Relaxed surfaces of Ti2N (I41/amd)

Miller indices refer to the conventional cell with roughly a = 4.1 Å, c = 8.8 Å. A slab's termination, or an adsorbate's site, needn't be the most stable one. Unless it was free, the lattice is the bulk crystal's, which may come from another functional.

A (100) slab (10 N and 20 Ti atoms), relaxed in r2SCAN:
30
Lattice="4.1276 0 0 0 8.8564 0 0 0 22.9552" pbc="T T F"
N 2.064 2.224 7.237
N 0 8.846 7.237
Ti 2.064 4.263 7.428
Ti 0 6.808 7.428
Ti 2.064 0.202 7.471
Ti 0 2.013 7.471
Ti 2.064 2.349 9.419
N 2.064 4.414 9.43
Ti 0 4.587 9.387
Ti 2.064 6.484 9.387
N 0 6.656 9.43
Ti 0 8.722 9.419
N 0 -0.001 11.478
Ti 2.064 0.163 11.478
Ti 0 2.051 11.478
N 2.064 2.215 11.478
Ti 2.064 4.254 11.478
Ti 0 6.816 11.478
Ti 2.064 2.349 13.536
N 2.064 4.414 13.525
N 0 6.656 13.525
Ti 0 8.722 13.536
Ti 0 4.587 13.569
Ti 2.064 6.484 13.569
Ti 2.064 0.202 15.484
Ti 0 2.013 15.484
Ti 2.064 4.263 15.527
Ti 0 6.808 15.527
N 2.064 2.224 15.719
N 0 8.846 15.719

A (001) slab (8 N and 16 Ti atoms), relaxed in r2SCAN:
24
Lattice="4.1276 0 0 0 4.1276 0 0 0 30.5327" pbc="T T F"
N 0 2.064 7.401
Ti 0 0 7.602
Ti 2.064 2.064 7.753
Ti 0 2.064 9.611
N 2.064 2.064 9.774
Ti 2.064 0 9.852
Ti 2.064 2.064 11.785
N 2.064 0 11.948
Ti 0 0 12.11
Ti 2.064 0 14.001
N 0 0 14.159
Ti 0 2.064 14.326
Ti 0 0 16.207
N 0 2.064 16.374
Ti 2.064 2.064 16.532
Ti 0 2.064 18.423
N 2.064 2.064 18.585
Ti 2.064 0 18.747
Ti 2.064 2.064 20.68
N 2.064 0 20.758
Ti 0 0 20.922
Ti 2.064 0 22.78
Ti 0 2.064 22.93
N 0 0 23.131

A (101) slab (8 N and 16 Ti atoms), relaxed in r2SCAN:
24
Lattice="4.1276 0 0 -2.0638 4.8855 0 0 0 28.5886" pbc="T T F"
Ti 2.064 1.409 7.474
N 2.064 3.187 8.141
Ti 0 3.186 8.466
Ti 0 0.098 9.088
N 2.064 0.255 9.118
Ti 2.064 2.114 10.048
Ti 0 4.435 11.081
N 2.064 1.399 11.971
Ti 0 1.56 12.01
Ti 2.064 3.264 12.821
N 0 3.414 12.891
Ti 2.064 0.383 13.76
Ti 0 2.677 14.828
N 0 4.531 15.697
Ti 2.064 4.682 15.768
Ti 2.064 1.499 16.578
N 0 1.661 16.618
Ti 0 3.51 17.507
Ti 0 0.946 18.541
N 0 2.805 19.47
Ti 2.064 2.961 19.5
Ti 0 4.759 20.123
N 2.064 4.758 20.448
Ti 0 1.65 21.114

A (301) slab (16 N and 32 Ti atoms), relaxed in r2SCAN:
48
Lattice="4.1276 0 0 -2.0638 13.4439 0 0 0 25.1853" pbc="T T F"
Ti 0 6.961 7.415
N 0 8.876 7.588
Ti 2.064 8.995 7.874
N 2.064 11.038 7.922
Ti 0 10.803 8.121
Ti 2.064 12.992 8.422
Ti 2.064 1.997 8.782
N 2.064 4.018 8.901
Ti 0 4.157 9.171
Ti 2.064 6.052 9.299
N 0 6.234 9.296
Ti 0 8.303 9.703
Ti 2.064 10.774 10.097
N 2.064 12.809 10.417
Ti 0 12.971 10.412
Ti 0 1.404 10.693
N 2.064 1.559 10.744
Ti 2.064 3.59 11.043
Ti 0 6.091 11.388
N 0 8.105 11.769
Ti 2.064 8.268 11.775
Ti 0 10.132 12.085
N 2.064 10.292 12.097
Ti 2.064 12.316 12.401
Ti 2.064 1.415 12.784
N 2.064 3.439 13.088
Ti 0 3.599 13.101
Ti 2.064 5.463 13.411
N 0 5.626 13.416
Ti 0 7.64 13.797
Ti 2.064 10.141 14.142
N 2.064 12.172 14.441
Ti 0 12.327 14.492
Ti 0 0.76 14.773
N 2.064 0.922 14.769
Ti 2.064 2.957 15.088
Ti 0 5.428 15.482
N 0 7.497 15.889
Ti 2.064 7.679 15.886
Ti 0 9.574 16.014
N 2.064 9.712 16.284
Ti 2.064 11.734 16.403
Ti 2.064 0.739 16.764
Ti 0 2.928 17.064
N 2.064 2.693 17.264
Ti 2.064 4.736 17.311
N 0 4.855 17.597
Ti 0 6.769 17.77

A (305) slab (20 N and 40 Ti atoms), relaxed in r2SCAN:
60
Lattice="4.1276 0 0 -2.0638 16.8215 0 0 0 26.1758" pbc="T T F"
Ti 0 5.48 7.458
N 2.064 2.227 7.642
Ti 0 2.507 7.602
N 0 7.075 8.553
Ti 2.064 10.243 8.59
Ti 2.064 3.97 8.745
N 0 4 8.864
Ti 2.064 7 8.863
Ti 2.064 1.03 9.161
N 2.064 11.82 9.633
Ti 0 14.936 9.594
Ti 0 8.612 9.881
N 2.064 8.752 9.935
Ti 0 11.741 9.949
Ti 0 5.594 10.164
Ti 0 2.828 10.594
N 0 16.524 10.737
Ti 2.064 16.65 10.876
Ti 2.064 13.346 10.952
N 0 13.533 11.015
Ti 2.064 10.357 11.262
Ti 2.064 7.621 11.689
N 0 4.451 11.874
Ti 2.064 1.292 12.049
Ti 2.064 4.598 11.952
N 0 1.451 12.149
Ti 0 15.144 12.308
Ti 0 12.385 12.771
N 2.064 9.217 12.977
Ti 0 9.369 13.032
Ti 0 6.068 13.144
N 2.064 6.219 13.198
Ti 0 3.051 13.405
Ti 0 0.292 13.868
N 0 13.985 14.027
Ti 2.064 14.144 14.127
Ti 2.064 10.838 14.224
N 0 10.985 14.301
Ti 2.064 7.815 14.486
Ti 2.064 5.079 14.913
N 0 1.903 15.16
Ti 2.064 2.09 15.224
Ti 0 15.608 15.299
N 2.064 15.733 15.438
Ti 0 12.608 15.582
Ti 0 9.842 16.012
Ti 0 3.695 16.227
N 2.064 6.684 16.241
Ti 0 6.824 16.295
N 2.064 3.616 16.543
Ti 0 0.5 16.582
Ti 2.064 14.406 17.014
Ti 2.064 8.437 17.313
N 0 11.436 17.312
Ti 2.064 11.466 17.431
Ti 2.064 5.193 17.586
N 0 8.361 17.623
N 2.064 13.209 18.534
Ti 0 12.929 18.574
Ti 0 9.956 18.718

A (211) slab (12 N and 24 Ti atoms), relaxed in r2SCAN:
36
Lattice="5.3035 0 0 0.4849 7.8719 0 0 0 25.0226" pbc="T T F"
Ti 4.643 1.805 7.665
N 1.031 2.757 7.825
Ti 4.169 6.846 7.916
Ti 2.594 3.886 8.145
N 0.074 0.023 8.178
Ti 1.79 1.068 8.636
Ti 1.491 6.319 9.091
Ti 0.303 3.541 9.557
N 3.192 7.332 9.588
N 2.07 4.527 9.994
Ti 4.435 0.46 10.068
Ti 3.796 5.554 10.441
Ti 3.025 2.919 10.907
Ti 2.007 0.108 11.425
N 4.735 3.981 11.377
N 3.694 1.186 11.844
Ti 1.144 5.042 11.78
Ti 5.412 2.225 12.213
Ti 5.119 7.468 12.81
N 1.049 0.635 13.178
Ti 4.084 4.651 13.243
Ti 2.736 1.713 13.597
N 0.492 5.712 13.646
Ti 2.203 6.774 14.115
Ti 1.432 4.139 14.582
Ti 0.307 1.361 14.955
N 3.158 5.166 15.028
N 2.036 2.361 15.434
Ti 4.925 6.152 15.466
Ti 3.737 3.374 15.931
Ti 2.953 0.753 16.387
N 4.669 1.799 16.845
Ti 2.634 5.807 16.877
Ti 1.059 2.847 17.107
N 4.197 6.936 17.198
Ti 0.1 0.016 17.357

A (213) slab (14 N and 28 Ti atoms), relaxed in r2SCAN:
42
Lattice="5.3035 0 0 1.6062 9.0888 0 0 0 25.2647" pbc="T T F"
N 2.705 1.28 7.568
Ti 3.655 5.939 7.598
Ti 3.401 8.754 8.028
Ti 6.074 7.459 8.117
Ti 4.423 1.227 8.324
N 5.336 5.606 8.507
Ti 2.032 2.487 8.935
N 2.622 7.013 8.913
Ti 4.656 3.891 9.427
Ti 1.688 5.345 9.685
N 3.711 2.147 10.036
Ti 4.339 6.711 10.066
N 1.069 3.557 10.467
Ti 2.016 8.107 10.553
Ti 3.077 0.359 10.893
Ti 5.425 1.845 11.125
Ti 2.742 3.211 11.586
N 3.707 7.797 11.674
N 4.757 0.11 12.032
Ti 5.656 4.563 12.16
Ti 3.006 6.034 12.537
Ti 5.435 7.47 12.727
Ti 2.784 8.942 13.105
N 2.077 4.306 13.233
N 4.733 5.707 13.591
Ti 4.092 1.205 13.678
Ti 1.409 2.57 14.14
Ti 3.757 4.057 14.372
Ti 1.121 5.398 14.711
N 0.462 0.859 14.797
N 3.123 2.269 15.228
Ti 4.101 6.794 15.199
Ti 1.449 8.16 15.58
Ti 2.178 0.525 15.838
Ti 4.802 1.929 16.33
N 5.819 6.492 16.352
N 3.105 7.899 16.758
Ti 2.411 3.189 16.941
Ti 2.366 6.046 17.147
Ti 5.039 4.751 17.237
N 4.129 3.136 17.696
Ti 4.785 7.566 17.667

A (102) slab (14 N and 28 Ti atoms), relaxed in r2SCAN:
42
Lattice="4.1276 0 0 0 12.1072 0 0 0 25.2677" pbc="T T F"
Ti 2.064 0.258 7.464
N 0 12.087 7.473
Ti 2.064 3.235 7.579
Ti 0 1.616 8.733
N 2.064 1.639 8.848
N 2.064 4.719 8.807
Ti 0 10.761 8.879
Ti 0 7.824 9.049
Ti 0 4.617 9.11
Ti 2.064 3.11 10.29
Ti 2.064 6.118 10.26
N 0 6.298 10.332
N 0 9.302 10.332
Ti 2.064 0.321 10.472
Ti 2.064 9.411 10.479
Ti 0 7.786 11.77
Ti 0 10.765 11.781
N 2.064 1.819 11.894
N 2.064 10.915 11.89
Ti 0 1.963 11.98
Ti 0 4.997 11.981
Ti 2.064 0.286 13.286
Ti 2.064 3.321 13.288
N 0 3.464 13.374
N 0 6.476 13.378
Ti 2.064 6.626 13.487
Ti 2.064 9.605 13.498
Ti 0 4.963 14.795
Ti 0 7.98 14.789
N 2.064 8.089 14.936
N 2.064 11.093 14.935
Ti 0 2.174 14.978
Ti 0 11.273 15.007
Ti 2.064 0.667 16.158
Ti 2.064 9.567 16.219
N 0 3.645 16.419
Ti 2.064 6.63 16.388
N 0 0.564 16.46
Ti 2.064 3.668 16.535
Ti 0 2.048 17.689
Ti 0 5.025 17.804
N 2.064 5.304 17.794

A (312) slab (18 N and 36 Ti atoms), relaxed in r2SCAN:
54
Lattice="5.3035 0 0 -1.1213 11.3619 0 0 0 25.8736" pbc="T T F"
Ti 0.561 3.331 7.483
Ti 1.485 6.086 7.598
N 2.216 4.217 7.877
N 3.166 6.983 7.977
Ti 3.862 5.164 8.536
Ti -0.577 8.004 8.505
Ti 0.911 10.969 8.694
Ti 2.967 2.495 8.806
N 3.715 0.595 9.113
N 4.785 3.427 9.174
Ti 0.126 1.556 9.731
Ti 1.188 4.451 9.796
Ti 2.367 7.486 9.793
Ti 3.543 10.276 9.793
N 4.148 8.369 10.406
N -0.06 11.206 10.427
Ti 0.56 9.331 11.024
Ti 2.786 0.757 11.062
Ti 4.125 3.764 11.113
Ti -0.209 6.647 11.117
N 0.493 4.785 11.703
N 1.514 7.621 11.679
Ti 2.22 5.751 12.23
Ti 3.216 8.607 12.238
Ti 0.361 0.235 12.337
Ti 1.459 3.055 12.316
N 3.153 4.023 12.922
N 2.075 1.182 12.952
Ti -0.436 4.97 13.537
Ti 3.769 2.15 13.558
Ti 0.891 7.96 13.636
Ti 1.886 10.817 13.644
N 4.735 0.42 14.17
N 2.592 8.946 14.195
Ti 1.102 1.441 14.761
Ti 2.441 4.448 14.812
Ti 3.546 7.236 14.849
Ti 4.315 9.921 14.757
N 4.167 5.362 15.446
N -0.042 8.199 15.468
Ti 4.04 0.754 16.077
Ti -0.202 3.649 16.142
Ti 0.563 6.291 16.081
Ti 1.739 9.081 16.081
N 0.443 1.778 16.699
N 1.513 4.61 16.76
Ti 2.261 2.71 17.067
Ti 3.196 5.599 17.18
Ti 1.366 0.041 17.338
Ti -0.62 8.564 17.369
N 0.94 9.585 17.896
N 3.011 0.988 17.997
Ti 2.622 10.481 18.276
Ti 4.667 1.874 18.391

A (314) slab (20 N and 40 Ti atoms), relaxed in r2SCAN with the first 24 atoms held:
60
Lattice="5.3035 0 0 -2.0911 12.6512 0 0 0 26.4216" pbc="T T F"
Ti 2.755 8.054 11.116
N -0.561 4.856 11.201
Ti 1.427 1.658 11.285
Ti 3.8 3.075 11.678
Ti 0.382 9.33 11.848
N -1.606 12.528 11.763
Ti 1.149 4.422 12.24
N 3.137 1.224 12.325
Ti 3.034 10.677 12.41
Ti 0.103 12.094 12.802
N 2.091 8.896 12.887
Ti 4.079 5.698 12.972
Ti 4.846 0.79 13.365
N -0.561 10.243 13.449
Ti 1.427 7.044 13.534
Ti 3.8 8.462 13.927
N 0.485 5.264 14.012
Ti 2.473 2.065 14.097
Ti 1.149 9.809 14.489
N 3.137 6.61 14.574
Ti -0.179 3.412 14.659
N 4.182 1.631 15.136
Ti 2.194 4.83 15.051
Ti -1.224 11.084 15.221
Ti -1.681 11.288 7.493
Ti 0.795 12.632 8.152
N -0.008 10.741 8.335
Ti 0.121 1.327 8.392
Ti 2.077 7.489 8.6
Ti 2.833 2.702 8.871
N 2.615 12.128 8.972
Ti -0.773 9.004 9.184
N 3.744 7.099 9.45
Ti 1.684 10.333 9.425
Ti 0.418 3.948 9.616
N 1.034 8.478 10.037
Ti -0.954 11.696 10.036
Ti 3.037 5.303 10.168
N 2.105 3.516 10.628
Ti 0.091 6.723 10.564
Ti 4.063 0.32 10.724
Ti -0.464 6.192 15.614
N 1.524 2.971 15.731
Ti 1.434 12.417 15.753
Ti 0.58 1.177 16.127
Ti 2.491 7.439 16.32
N 0.5 10.676 16.293
Ti 3.19 2.47 16.797
Ti -0.158 8.833 16.897
N 3.086 12.054 16.879
Ti 2.314 10.152 17.123
N -1.099 7.031 17.399
Ti 0.829 3.716 17.62
Ti -0.557 11.655 17.728
N 1.519 8.449 18.006
Ti 3.514 5.148 18.166
N 2.573 3.485 18.269
Ti 0.669 6.539 18.295
Ti 3.174 8.004 18.812
N -0.067 4.881 18.869

A (105) slab (14 N and 28 Ti atoms), relaxed in r2SCAN:
42
Lattice="4.1276 0 0 -2.0638 11.229 0 0 0 25.3802" pbc="T T F"
Ti 0 2.574 7.452
N 0 7.182 7.679
Ti 2.064 7.417 7.803
N 0 0.675 7.925
Ti 2.064 0.726 8.139
Ti 0 5.412 8.452
Ti 2.064 10.212 9.041
N 0 3.525 9.2
Ti 2.064 3.501 9.376
Ti 0 8.195 9.468
N 2.064 8.206 9.597
Ti 0 1.57 9.968
Ti 2.064 6.305 10.557
N 2.064 10.934 10.929
Ti 0 11.01 11.008
Ti 0 4.265 11.126
N 2.064 4.36 11.269
Ti 2.064 8.956 11.503
Ti 2.064 2.527 12.242
N 2.064 7.132 12.46
Ti 0 7.197 12.609
Ti 0 0.511 12.771
N 2.064 0.576 12.921
Ti 2.064 5.181 13.138
Ti 0 9.981 13.877
N 2.064 3.348 14.112
Ti 0 3.443 14.255
Ti 2.064 7.927 14.372
N 0 8.003 14.451
Ti 2.064 1.403 14.823
Ti 0 6.138 15.412
N 0 10.731 15.783
Ti 2.064 10.742 15.912
Ti 2.064 4.207 16.004
N 0 4.182 16.18
Ti 0 8.725 16.339
Ti 0 2.296 16.928
Ti 2.064 6.982 17.241
N 0 7.033 17.456
Ti 2.064 0.291 17.578
N 0 0.526 17.701
Ti 0 5.134 17.928
